Relaxed structures from a DFT study of an O vacancy holding one H in amorphous In-Ga oxide (In:Ga = 2:1)

They can include metastable forms and reference structures, such as a clean host or a free molecule. Learned potentials proposed many of the starting structures, and made any amorphous part.

A periodic cell (Ga24HIn48O107, charge +1), relaxed in r2SCAN:
180
Lattice="13.2072 0 0 0 13.2072 0 0 0 13.2072" pbc="T T T"
O 4.267 12.033 0.016
O 12.977 0.959 0.219
Ga 1.569 0.335 0.299
O 13.023 4.002 0.291
O 4.792 7.667 0.281
O 0.685 8.95 0.307
In 5.465 5.674 0.404
O 9.729 11.459 0.362
In 1.799 5.011 0.607
O 3.834 4.175 0.707
Ga 11.375 4.762 0.755
O 6.425 9.926 0.965
In 11.236 12.852 0.955
O 9.976 1.265 1.099
In 7.822 11.469 1.183
O 12.082 6.425 1.337
In 7.138 2.796 1.435
O 2.183 6.861 1.434
Ga 3.53 11.236 1.43
O 1.774 11.962 1.452
In 0.133 10.55 1.648
O 6.816 4.816 1.691
O 5.313 1.737 1.764
O 8.75 7.426 1.789
O 3.471 9.44 1.837
O 1.868 1.331 1.954
In 13.118 2.53 2.016
In 3.443 2.838 2.321
In 5.485 8.808 2.331
O 11.239 3.817 2.35
O 1.472 3.963 2.407
O 11.974 11.733 2.554
O 7.259 12.804 2.702
O 8.822 10.516 2.845
Ga 9.317 8.821 2.867
O 5.717 6.917 3.049
O 11.989 1.234 3.111
In 10.036 1.957 3.117
In 7.742 6.108 3.082
Ga 11.591 6.72 3.054
O 3.996 12.117 3.053
Ga 2.386 0.02 3.214
O 8.131 2.731 3.223
In 2.348 8.21 3.225
O 0.623 9.277 3.169
O 11.088 8.476 3.262
In 5.613 0.547 3.512
O 3.568 1.334 3.979
O 3.696 4.111 4
O 6.161 9.853 4.041
O 10.117 5.909 4.062
In 1.48 5.077 4.207
O 12.816 6.13 4.27
In 8.218 11.859 4.327
O 8.431 8.017 4.41
O 1.102 12.746 4.422
In 12.084 12.783 4.4
O 9.778 0.066 4.483
O 2.872 6.667 4.495
In 4.84 5.819 4.579
In 12.494 9.259 4.716
O 3.287 9.511 4.699
O 0.088 3.428 4.798
In 11.435 4.376 4.914
O 7.027 5.232 4.896
O 5.987 2.072 5.022
In 4.701 11.071 4.962
O 9.988 2.893 5.241
In 7.816 3.19 5.282
O 6.366 12.613 5.264
Ga 9.826 7.226 5.383
Ga 7.091 9.021 5.411
O 11.624 10.964 5.379
In 4.021 2.763 5.614
O 0.829 8.328 5.873
O 8.326 10.365 5.967
O 11.221 8.167 6.084
In 1.858 0.175 6.213
Ga 2.485 9.029 6.24
O 3.745 12.572 6.171
O 12.054 0.568 6.31
O 6.309 7.593 6.287
In 9.962 0.827 6.457
O 2.176 2.211 6.49
Ga 0.753 3.345 6.506
O 4.487 4.837 6.474
O 1.337 5.138 6.463
Ga 6.24 0.832 6.561
Ga 7.245 5.965 6.75
O 5.532 10.283 6.836
O 7.983 1.508 6.864
O 11.692 5.273 6.938
O 8.995 6.533 6.851
In 12.94 6.977 6.987
In 10.478 10.374 6.993
O 7.516 4.086 7.243
O 4.973 2.078 7.435
In 2.921 5.996 7.444
O 3.572 8.002 7.442
O 2.163 10.465 7.358
O 9.479 12.155 7.684
In 7.438 11.297 7.783
O 12.907 2.97 7.945
In 4.084 11.508 7.938
O 1.01 12.969 8.04
O 12.356 10.189 8.118
O 6.016 12.839 8.061
In 5.57 8.445 8.247
In 12.482 0.972 8.348
In 5.46 4.114 8.291
Ga 0.659 11.182 8.304
O 10.323 1.587 8.47
O 6.44 6.113 8.477
O 1.353 7.152 8.53
O 10.012 9.018 8.55
Ga 11.861 4.353 8.551
In 9.929 6.822 8.645
In 8.541 2.794 8.699
O 7.305 9.438 8.711
O 11.939 7.271 8.934
O 3.794 5.229 9.132
O 10.149 4.569 9.258
In 2.483 8.836 9.32
In 5.068 1.118 9.376
O 4.227 9.955 9.365
O 6.494 2.731 9.55
Ga 11.71 9.188 9.567
O 3.456 12.724 9.593
O 12.001 12.704 9.74
O 1.351 10.488 9.836
In 9.888 13.047 9.835
O 12.828 4.839 10.072
O 8.263 11.763 10.094
O 3.625 2.434 10.242
In 8.704 9.53 10.204
In 0.377 6.742 10.354
O 8.943 7.175 10.429
O 5.376 7.617 10.409
O 0.253 1.644 10.494
In 7.05 6.208 10.506
In 2.244 0.899 10.601
Ga 4.006 6.323 10.592
O 8.639 1.601 10.669
O 10.657 10.263 10.744
O 8.056 4.378 10.792
O 12.882 8.644 10.984
O 5.562 13.185 11.026
O 2.493 7.324 11.055
In 4.145 11.279 11.15
Ga 9.872 4.467 11.175
O 6.083 10.535 11.34
Ga 12.571 0.202 11.449
Ga 7.212 2.752 11.365
Ga 7.042 12.129 11.399
In 0.009 3.411 11.524
O 4.867 5.078 11.629
O 10.95 3.112 11.813
In 0.727 10.423 11.779
O 1.104 12.621 11.773
O 10.75 0.262 11.876
Ga 3.835 3.406 11.902
O 2.028 4.166 11.899
O 2.786 10.022 12.126
O 8.419 9.24 12.244
O 5.617 2.625 12.347
H 0.031 6.466 12.334
In 6.293 8.774 12.381
Ga 9.758 1.755 12.481
O 2.964 1.289 12.631
O 7.124 6.723 12.563
Ga 10.632 10.26 12.575
O 10.267 5.541 12.659
In 9.144 7.345 12.879
In 5.166 0.676 13.047
O 8.26 2.797 12.952
O 12.331 11.146 12.981
O 7.199 12.942 13.029
Ga 12.546 7.717 13.17
In 2.785 8.248 13.176
O 10.916 8.526 13.197

A periodic cell (Ga24HIn48O107, charge +1), relaxed in HSE06:
180
Lattice="13.2072 0 0 0 13.2072 0 0 0 13.2072" pbc="T T T"
O 10.921 8.531 0.025
O 4.282 12.022 0.025
Ga 12.525 7.674 0.056
O 13.177 4.016 0.173
O 4.78 7.675 0.248
Ga 1.55 0.307 0.313
O 12.952 0.926 0.274
O 0.657 8.938 0.297
O 9.717 11.443 0.349
In 5.482 5.701 0.4
Ga 11.391 4.613 0.497
In 1.877 5.013 0.656
O 3.887 4.217 0.784
O 6.479 9.871 0.991
In 11.223 12.789 0.968
O 9.946 1.16 1.23
In 7.823 11.454 1.19
O 12.059 6.308 1.285
O 2.165 6.893 1.404
Ga 3.519 11.235 1.43
O 1.764 11.94 1.449
In 7.121 2.801 1.496
In 0.136 10.531 1.642
O 6.854 4.828 1.653
O 5.317 1.724 1.76
O 8.74 7.407 1.8
O 3.483 9.438 1.84
O 1.88 1.314 1.955
In 13.106 2.512 1.967
O 11.257 3.72 2.124
In 3.442 2.819 2.323
In 5.477 8.801 2.34
O 1.461 3.935 2.419
O 12.004 11.731 2.558
O 7.222 12.757 2.709
Ga 9.331 8.798 2.867
O 8.834 10.493 2.852
Ga 11.542 6.571 2.995
O 5.699 6.905 3.044
In 7.721 6.103 3.083
O 3.976 12.104 3.061
Ga 2.381 0.018 3.228
O 12.037 1.275 3.198
In 10.091 1.989 3.156
O 8.174 2.763 3.231
In 2.339 8.208 3.208
O 0.613 9.264 3.166
O 11.079 8.35 3.258
In 5.592 0.517 3.509
O 3.575 1.321 3.978
O 3.691 4.072 4.004
O 10.102 5.82 4.068
O 6.136 9.815 4.059
In 1.439 5.047 4.22
O 12.773 6.052 4.24
In 8.22 11.86 4.312
O 2.843 6.625 4.421
O 8.45 7.997 4.413
O 1.108 12.756 4.444
In 12.09 12.763 4.399
O 9.771 0.056 4.481
In 4.801 5.779 4.54
In 12.468 9.181 4.691
O 3.277 9.485 4.698
O 0.085 3.436 4.89
O 6.996 5.245 4.894
O 5.989 2.064 4.995
In 4.689 11.046 4.973
In 11.448 4.378 5.055
O 9.999 2.898 5.25
In 7.813 3.189 5.268
O 11.608 10.904 5.329
O 6.348 12.604 5.256
Ga 9.848 7.182 5.354
Ga 7.125 9.015 5.4
In 4.029 2.75 5.608
O 0.82 8.303 5.873
O 8.311 10.388 5.945
O 11.245 8.094 6.074
In 1.868 0.184 6.222
Ga 2.472 9.012 6.237
O 3.724 12.545 6.177
O 12.015 0.496 6.316
In 9.94 0.806 6.442
O 6.377 7.638 6.358
Ga 6.232 0.83 6.54
O 2.193 2.209 6.5
O 4.469 4.849 6.461
O 1.352 5.151 6.496
Ga 0.791 3.361 6.575
Ga 7.255 5.969 6.749
O 7.972 1.502 6.832
O 9.025 6.486 6.832
O 5.502 10.305 6.85
O 11.717 5.268 7.012
In 12.943 6.987 7.029
In 10.486 10.444 6.982
O 7.54 4.07 7.207
O 4.98 2.081 7.416
O 3.57 7.998 7.44
O 2.168 10.445 7.356
In 2.928 6.005 7.47
O 9.445 12.173 7.666
In 7.43 11.324 7.751
In 4.083 11.511 7.946
O 12.924 2.953 7.995
O 0.99 12.974 8.029
O 12.346 10.269 8.121
O 6.012 12.855 8.051
In 5.57 8.493 8.248
In 12.447 0.951 8.312
In 5.457 4.125 8.259
Ga 0.694 11.18 8.294
O 10.32 1.607 8.412
O 6.453 6.046 8.469
O 1.345 7.18 8.547
O 10.013 9.068 8.499
In 8.514 2.776 8.642
Ga 11.862 4.331 8.609
In 9.919 6.872 8.615
O 7.283 9.517 8.727
O 11.913 7.301 8.94
O 3.787 5.217 9.14
O 10.161 4.534 9.321
In 2.478 8.854 9.321
In 5.071 1.127 9.368
O 4.215 9.962 9.371
O 6.455 2.774 9.536
Ga 11.697 9.235 9.537
O 3.467 12.711 9.603
O 1.391 10.531 9.837
O 11.937 12.828 9.802
In 9.84 13.163 9.878
O 12.885 4.875 10.069
O 8.289 11.805 10.13
O 3.593 2.401 10.225
In 8.707 9.553 10.179
O 8.871 7.228 10.327
O 5.377 7.614 10.346
In 0.342 6.822 10.363
O 8.63 1.7 10.534
In 7.032 6.217 10.497
In 2.252 0.841 10.628
O 0.3 1.697 10.561
Ga 4.008 6.337 10.582
O 10.643 10.245 10.743
O 8.012 4.414 10.913
O 12.902 8.729 10.909
O 2.511 7.362 11.039
O 5.567 13.192 11.014
Ga 9.829 4.494 11.196
In 4.138 11.263 11.161
Ga 7.21 2.747 11.339
In 0.356 3.516 11.434
O 6.064 10.524 11.357
Ga 7.027 12.113 11.401
Ga 12.543 0.305 11.496
O 4.932 5.118 11.61
Ga 3.934 3.445 11.802
In 0.7 10.443 11.765
O 1.039 12.632 11.779
O 10.713 0.381 11.923
O 2.23 4.303 11.884
O 10.849 3.266 12.17
O 8.439 9.241 12.217
O 2.752 10.059 12.157
O 5.585 2.605 12.295
H 0.029 6.518 12.29
In 6.314 8.782 12.396
O 10.314 5.687 12.532
O 2.935 1.233 12.633
O 7.125 6.768 12.553
Ga 10.623 10.238 12.568
Ga 9.782 1.796 12.699
In 9.138 7.371 12.898
In 5.165 0.667 13.036
O 8.155 2.611 12.979
O 12.312 11.132 12.995
O 7.161 12.892 13.04
In 2.775 8.264 13.153

A periodic cell (Ga24HIn48O107, charge -1), relaxed in r2SCAN:
180
Lattice="13.2072 0 0 0 13.2072 0 0 0 13.2072" pbc="T T T"
O 12.905 0.825 0.094
Ga 1.548 0.38 0.294
In 2.649 8.083 0.341
O 0.569 8.775 0.323
O 13.065 3.909 0.357
In 5.426 5.664 0.355
O 4.726 7.664 0.351
O 9.809 11.441 0.367
In 1.781 5.018 0.638
O 3.817 4.241 0.745
Ga 11.336 4.583 0.66
O 6.343 9.957 0.917
In 11.326 12.839 1.046
O 9.952 1.159 1.066
In 7.859 11.413 1.156
O 12.045 6.274 1.259
Ga 3.488 11.168 1.261
In 7.13 2.804 1.356
O 1.761 11.97 1.461
O 6.863 4.823 1.589
In 0.151 10.45 1.631
O 5.328 1.73 1.72
O 8.751 7.43 1.772
O 1.806 1.351 1.958
O 3.465 9.436 1.985
O 2.127 6.756 2.217
In 3.47 2.85 2.302
O 11.186 3.736 2.337
In 5.498 8.786 2.302
In 13.151 2.646 2.406
O 1.54 3.987 2.47
O 11.975 11.591 2.574
O 7.316 12.777 2.695
O 8.8 10.466 2.84
Ga 9.354 8.789 2.863
O 11.958 1.068 2.959
In 7.773 6.065 3.024
Ga 11.61 6.654 2.97
O 4.024 12.099 2.955
In 10.022 1.908 3.068
O 8.149 2.764 3.148
O 5.791 6.919 3.053
Ga 2.409 13.176 3.143
O 11.13 8.42 3.204
O 0.682 9.386 3.264
In 5.624 0.507 3.436
In 2.419 8.353 3.552
O 3.598 1.326 3.907
O 3.794 4.189 3.94
In 1.667 5.407 4.018
O 10.108 5.895 4.033
O 6.109 9.802 4.075
O 12.807 6.053 4.208
In 8.235 11.838 4.325
O 8.472 8.026 4.422
O 1.122 12.75 4.389
In 12.116 12.711 4.38
O 9.803 0.045 4.474
O 13.105 3.217 4.634
In 4.946 5.865 4.634
In 12.468 9.232 4.701
In 11.414 4.387 4.909
O 7.091 5.239 4.87
O 3.075 6.807 4.914
O 3.191 9.732 4.899
O 6.022 2.051 4.956
In 4.732 11.119 5.008
O 9.999 2.847 5.202
In 7.832 3.179 5.233
O 6.357 12.608 5.234
O 11.499 10.909 5.308
Ga 9.839 7.192 5.382
Ga 7.103 8.98 5.401
In 4.042 2.781 5.538
O 0.827 8.298 5.845
O 8.282 10.373 5.979
O 11.24 8.127 6.075
In 1.818 0.139 6.216
O 1.358 5.058 6.191
O 12.151 0.431 6.325
O 2.167 2.185 6.32
Ga 0.745 3.31 6.263
O 6.29 7.571 6.292
O 3.704 12.54 6.25
In 10.042 0.841 6.422
Ga 2.392 9.117 6.389
Ga 6.269 0.842 6.523
O 4.516 4.789 6.456
O 8.033 1.501 6.825
Ga 7.257 5.953 6.767
O 11.651 5.269 6.93
O 8.996 6.551 6.861
O 5.478 10.309 6.921
In 12.89 6.975 7.025
In 10.486 10.416 7.009
O 7.563 4.087 7.179
In 2.856 6.035 7.276
O 4.974 2.065 7.352
O 3.478 8.048 7.525
O 1.994 10.484 7.547
O 9.48 12.178 7.69
O 12.93 2.994 7.768
In 7.399 11.271 7.806
In 3.985 11.469 8.024
O 6.062 12.864 8.028
O 12.397 10.269 8.11
O 1.178 13.113 8.17
In 5.391 4.153 8.284
In 5.484 8.474 8.301
In 12.575 1.036 8.365
O 10.454 1.577 8.405
Ga 11.867 4.306 8.526
O 6.462 6.082 8.491
O 1.219 6.978 8.469
O 9.993 9.037 8.503
In 8.557 2.825 8.634
In 9.877 6.795 8.685
O 7.274 9.416 8.736
Ga 0.528 11.416 8.673
O 3.756 5.325 9.02
O 11.852 7.257 9.014
In 5.1 1.144 9.288
O 10.123 4.503 9.27
In 2.176 8.857 9.281
O 4.089 9.867 9.407
O 6.482 2.806 9.451
Ga 11.728 9.173 9.48
O 12.209 12.567 9.684
In 9.89 13.068 9.735
O 3.703 12.742 9.755
O 12.807 4.725 10.049
O 1.671 10.837 10.03
O 8.288 11.73 10.111
O 3.633 2.43 10.169
In 8.712 9.515 10.204
O 8.874 7.17 10.44
O 5.404 7.636 10.423
O 0.234 1.617 10.467
O 8.721 1.663 10.456
In 6.988 6.133 10.548
Ga 3.933 6.405 10.507
In 0.278 6.694 10.544
O 0.095 8.879 10.477
In 2.275 0.892 10.584
O 10.704 10.119 10.76
O 7.982 4.317 10.887
O 2.465 7.432 10.856
O 6.088 0.55 10.999
Ga 9.79 4.4 11.205
In 3.9 11.093 11.177
Ga 7.12 2.526 11.258
O 5.938 10.65 11.279
Ga 7 12.168 11.354
Ga 12.62 0.132 11.46
In 0.035 3.367 11.561
O 4.779 5.145 11.559
O 10.74 0.253 11.673
Ga 3.806 3.418 11.849
In 0.803 10.354 11.847
O 1.211 12.637 11.802
O 2.018 4.045 11.903
O 10.919 3.142 12.007
O 8.316 9.259 12.229
In 6.191 8.81 12.313
O 5.565 2.761 12.38
Ga 9.786 1.663 12.473
O 2.968 1.36 12.63
O 7.055 6.764 12.575
O 2.777 9.998 12.597
Ga 10.705 10.225 12.59
O 10.142 5.49 12.689
O 8.161 2.479 12.848
H 2.105 6.468 12.843
In 9.093 7.352 12.848
In 5.158 0.731 12.98
Ga 12.48 7.433 12.975
O 12.391 11.108 12.957
O 10.915 8.458 13.124
O 4.195 12.121 13.095
O 7.124 12.815 13.059

A periodic cell (Ga24HIn48O107, charge -1), relaxed in HSE06:
180
Lattice="13.2072 0 0 0 13.2072 0 0 0 13.2072" pbc="T T T"
In 2.681 8.149 0.027
O 12.852 0.812 0.157
O 13.185 4.01 0.209
Ga 1.475 0.347 0.304
O 4.716 7.678 0.274
O 0.608 8.767 0.32
In 5.453 5.696 0.386
O 9.786 11.411 0.37
Ga 11.397 4.515 0.525
In 1.859 5.063 0.742
O 3.877 4.377 0.944
O 6.446 9.868 0.925
In 11.291 12.786 1.044
O 9.879 1.068 1.226
O 12.043 6.234 1.241
In 7.853 11.412 1.165
Ga 3.464 11.197 1.274
In 7.104 2.812 1.41
O 1.733 11.953 1.437
O 6.921 4.837 1.569
In 0.142 10.408 1.62
O 5.304 1.736 1.712
O 8.75 7.427 1.796
O 3.458 9.426 1.876
O 1.797 1.34 1.956
O 11.25 3.673 2.215
In 3.457 2.871 2.338
O 2.041 6.641 2.327
In 5.473 8.788 2.281
In 13.149 2.621 2.478
O 1.518 3.939 2.515
O 12.004 11.594 2.566
O 7.232 12.729 2.694
O 8.813 10.469 2.849
Ga 9.364 8.79 2.874
In 7.746 6.086 3.035
Ga 11.584 6.573 2.951
O 5.748 6.913 3.025
O 3.976 12.101 2.96
O 11.959 1.075 3.051
In 10.044 1.929 3.127
Ga 2.379 13.191 3.14
O 8.152 2.767 3.164
O 11.117 8.345 3.246
O 0.67 9.373 3.279
In 5.579 0.503 3.429
In 2.416 8.335 3.429
O 3.575 1.332 3.918
O 3.75 4.197 3.998
O 10.089 5.843 4.035
In 1.632 5.407 4.062
O 6.091 9.782 4.056
O 12.764 5.993 4.221
In 8.202 11.847 4.304
O 8.479 8.027 4.432
In 12.1 12.67 4.384
O 1.114 12.775 4.405
O 9.757 0.034 4.477
In 4.892 5.881 4.629
O 13.083 3.222 4.713
In 12.481 9.145 4.727
O 3.218 9.656 4.83
O 5.99 2.061 4.927
O 7.039 5.261 4.869
O 3.057 6.853 4.93
In 11.406 4.395 5.002
In 4.712 11.086 4.991
O 9.972 2.873 5.197
In 7.795 3.186 5.215
O 6.304 12.61 5.21
O 11.531 10.848 5.3
Ga 9.86 7.179 5.355
Ga 7.11 9.002 5.389
In 4.043 2.798 5.552
O 0.823 8.255 5.909
O 8.261 10.411 5.948
O 11.284 8.029 6.083
In 1.876 0.186 6.182
O 3.696 12.497 6.248
O 12.037 0.385 6.309
O 2.178 2.213 6.343
Ga 0.74 3.321 6.324
O 1.347 5.076 6.26
O 6.34 7.607 6.326
Ga 2.487 8.942 6.314
In 9.969 0.849 6.403
Ga 6.235 0.832 6.494
O 4.496 4.803 6.482
O 7.975 1.512 6.778
Ga 7.272 5.972 6.756
O 9.027 6.516 6.842
O 5.484 10.289 6.886
O 11.679 5.225 7.003
In 10.502 10.533 7.014
In 12.925 6.925 7.076
O 7.557 4.09 7.153
O 4.971 2.048 7.338
In 2.857 5.981 7.373
O 2.102 10.357 7.465
O 3.529 7.971 7.556
O 9.429 12.222 7.677
O 12.945 2.937 7.823
In 7.417 11.297 7.773
In 4.044 11.443 8.005
O 6.044 12.846 8.008
O 12.392 10.384 8.12
O 1.098 13.045 8.064
In 12.498 0.97 8.292
O 10.39 1.675 8.326
In 5.426 4.17 8.258
In 5.538 8.481 8.292
Ga 0.739 11.271 8.435
O 6.488 6.06 8.485
O 10.032 9.105 8.453
In 8.533 2.837 8.586
Ga 11.845 4.229 8.578
In 9.901 6.841 8.645
O 1.247 6.973 8.56
O 7.292 9.481 8.731
O 11.857 7.306 9.008
O 3.783 5.285 9.092
In 5.103 1.134 9.275
O 10.128 4.495 9.326
In 2.241 8.832 9.307
Ga 11.753 9.227 9.45
O 4.135 9.863 9.389
O 6.436 2.832 9.457
O 3.698 12.722 9.729
O 11.953 12.813 9.751
In 9.831 13.196 9.8
O 1.704 10.849 9.941
O 12.845 4.741 10.034
O 3.59 2.37 10.124
O 8.329 11.761 10.148
In 8.748 9.54 10.172
O 8.857 7.208 10.346
O 8.655 1.719 10.37
O 5.473 7.645 10.389
O 0.139 8.929 10.422
O 0.293 1.682 10.519
In 7.03 6.141 10.545
Ga 4.012 6.43 10.523
In 2.264 0.809 10.614
In 0.177 6.754 10.571
O 10.734 10.073 10.773
O 2.59 7.497 10.94
O 6.056 0.512 10.991
O 7.961 4.322 10.967
Ga 9.774 4.409 11.231
In 3.963 11.092 11.153
Ga 7.121 2.536 11.252
O 5.976 10.627 11.286
Ga 7.015 12.164 11.363
Ga 12.517 0.299 11.477
In 0.362 3.482 11.479
Ga 3.931 3.471 11.639
O 4.894 5.174 11.556
O 10.646 0.347 11.82
In 0.742 10.465 11.754
O 1.049 12.641 11.757
O 2.251 4.145 11.938
O 10.801 3.2 12.235
O 8.384 9.242 12.191
O 5.514 2.728 12.332
In 6.266 8.804 12.306
O 2.706 10.081 12.465
O 2.909 1.211 12.621
O 10.214 5.592 12.597
O 7.089 6.788 12.576
Ga 10.682 10.192 12.599
Ga 9.764 1.699 12.708
O 8.068 2.378 12.89
H 1.935 6.513 12.913
In 9.119 7.359 12.882
In 5.134 0.714 12.974
Ga 12.494 7.447 13.03
O 12.365 11.051 12.989
O 4.264 12.059 13.111
O 7.095 12.791 13.067
O 10.928 8.459 13.194

A periodic cell (Ga24HIn48O107, charge +1), relaxed in r2SCAN:
180
Lattice="13.2072 0 0 0 13.2072 0 0 0 13.2072" pbc="T T T"
O 0.089 1.578 0.02
O 9.468 11.393 0.049
O 4.885 7.688 0.248
Ga 1.631 0.482 0.268
Ga 12.68 7.956 0.306
Ga 11.241 4.684 0.384
In 5.533 5.672 0.394
O 10.943 8.61 0.423
In 1.891 5.105 0.53
O 0.899 9.288 0.471
O 3.906 4.279 0.78
In 10.936 12.653 0.77
O 6.421 9.967 0.917
O 9.854 1.146 1.122
In 7.745 11.509 1.227
O 10.305 5.938 1.432
O 2.213 6.973 1.351
In 7.151 2.785 1.504
H 12.783 6.933 1.482
Ga 3.543 11.269 1.469
O 1.806 12.093 1.453
O 5.298 1.743 1.735
O 6.849 4.812 1.719
In 0.14 10.747 1.741
O 8.225 7.741 1.839
O 3.538 9.47 1.802
O 11.383 3.57 1.911
O 1.94 1.387 1.962
In 13.174 2.507 2.062
In 3.462 2.915 2.317
O 1.435 4.024 2.286
In 5.594 8.743 2.273
O 11.909 11.946 2.431
O 7.229 12.873 2.709
O 8.914 10.658 2.82
Ga 11.241 6.484 2.87
Ga 9.188 8.902 2.912
In 10.139 2.014 3.057
In 7.723 6.108 3.124
O 5.643 6.881 3.071
O 3.996 12.149 3.061
Ga 2.385 0.058 3.221
O 8.232 2.765 3.241
In 2.327 8.305 3.159
O 0.565 9.364 3.211
O 12.068 1.35 3.333
O 10.871 8.251 3.364
In 5.577 0.59 3.521
O 3.566 1.351 4.008
O 3.584 4.124 4.034
O 12.611 6.023 4.013
O 6.143 9.866 3.997
In 1.381 5.139 4.111
O 9.906 5.766 4.17
In 8.196 11.936 4.328
O 2.768 6.696 4.388
O 1.075 12.75 4.394
In 12.016 12.753 4.378
O 9.772 0.111 4.485
O 8.372 8.103 4.478
In 4.743 5.834 4.596
In 12.411 9.059 4.695
O 3.203 9.541 4.744
O 0.087 3.521 4.807
O 6.939 5.229 4.92
In 4.667 11.059 4.927
O 5.998 2.125 4.999
In 11.415 4.456 5.108
O 11.44 10.834 5.082
O 6.301 12.648 5.25
O 10.028 2.918 5.329
In 7.84 3.233 5.274
Ga 9.798 7.25 5.321
Ga 6.999 9.078 5.456
In 4.015 2.771 5.618
O 0.822 8.294 5.911
O 8.268 10.448 5.94
O 11.259 8.001 6.128
In 1.787 0.163 6.214
O 3.619 12.453 6.18
O 6.273 7.606 6.305
Ga 2.485 8.968 6.303
O 12.045 0.376 6.358
In 9.973 0.891 6.439
Ga 6.259 0.859 6.542
O 2.172 2.185 6.506
Ga 0.813 3.382 6.48
O 4.43 4.806 6.487
O 1.301 5.202 6.503
Ga 7.215 5.979 6.742
O 8.968 6.521 6.792
O 5.536 10.249 6.774
In 10.385 10.518 6.821
O 7.985 1.531 6.851
O 11.695 5.369 7.103
In 13.045 6.992 7.139
O 7.513 4.091 7.242
O 4.976 2.04 7.422
O 3.571 7.925 7.446
In 2.921 5.945 7.549
O 2.158 10.296 7.607
O 9.418 12.235 7.658
O 12.85 2.9 7.789
O 12.28 10.344 7.783
In 7.436 11.296 7.799
In 4.094 11.442 7.925
O 5.997 12.809 8.024
O 1.044 12.903 8.11
In 12.491 0.925 8.335
In 5.471 4.056 8.282
In 5.562 8.381 8.267
Ga 0.618 11.122 8.279
O 6.353 6.067 8.442
In 10.08 6.894 8.443
O 10.045 9.127 8.368
O 10.328 1.604 8.476
Ga 11.918 4.244 8.585
In 8.569 2.865 8.671
O 1.402 7.096 8.708
O 7.271 9.463 8.713
O 12.031 7.45 9.055
O 10.188 4.436 9.183
O 3.8 5.107 9.192
Ga 11.788 9.339 9.303
O 4.25 9.886 9.344
In 5.117 1.042 9.372
O 6.551 2.639 9.53
In 2.449 8.83 9.543
O 3.435 12.591 9.622
O 11.918 12.661 9.721
O 0.556 9.974 9.807
In 9.839 13.116 9.802
O 8.86 7.186 10.039
O 3.648 2.343 10.144
O 12.919 4.658 10.074
In 8.793 9.383 10.102
O 8.383 11.689 10.144
O 0.258 1.618 10.38
In 7.104 6.186 10.445
O 5.405 7.566 10.415
In 2.247 0.836 10.527
In 0.351 6.553 10.493
Ga 4.075 6.246 10.616
O 8.086 4.322 10.694
O 10.835 9.962 10.747
O 8.723 1.578 10.782
Ga 9.903 4.549 11.034
O 5.622 13.041 10.976
In 4.292 11.191 11.122
O 2.548 7.128 11.191
Ga 12.582 0.193 11.337
Ga 7.237 2.737 11.362
O 6.229 10.44 11.359
Ga 7.152 12.06 11.438
O 4.971 4.996 11.619
O 2.698 9.86 11.628
In 0.119 3.289 11.708
O 13.075 8.049 11.733
Ga 3.913 3.334 11.791
In 0.603 10.388 11.844
O 1.021 12.602 11.812
O 2.147 3.979 11.949
O 10.872 0.381 11.959
O 10.893 3.289 12.097
O 10.484 5.845 12.125
O 8.662 9.03 12.184
O 5.604 2.522 12.258
In 6.498 8.698 12.415
O 3.069 1.192 12.537
O 7.249 6.647 12.53
Ga 9.737 1.823 12.552
Ga 10.471 10.03 12.559
In 5.17 0.601 13.012
O 8.214 2.853 12.988
O 12.186 11.115 12.986
O 7.166 12.964 13.038
O 13.049 4.882 13.063
In 2.866 8.314 13.097
In 9.269 7.203 13.189
O 4.246 11.915 13.167
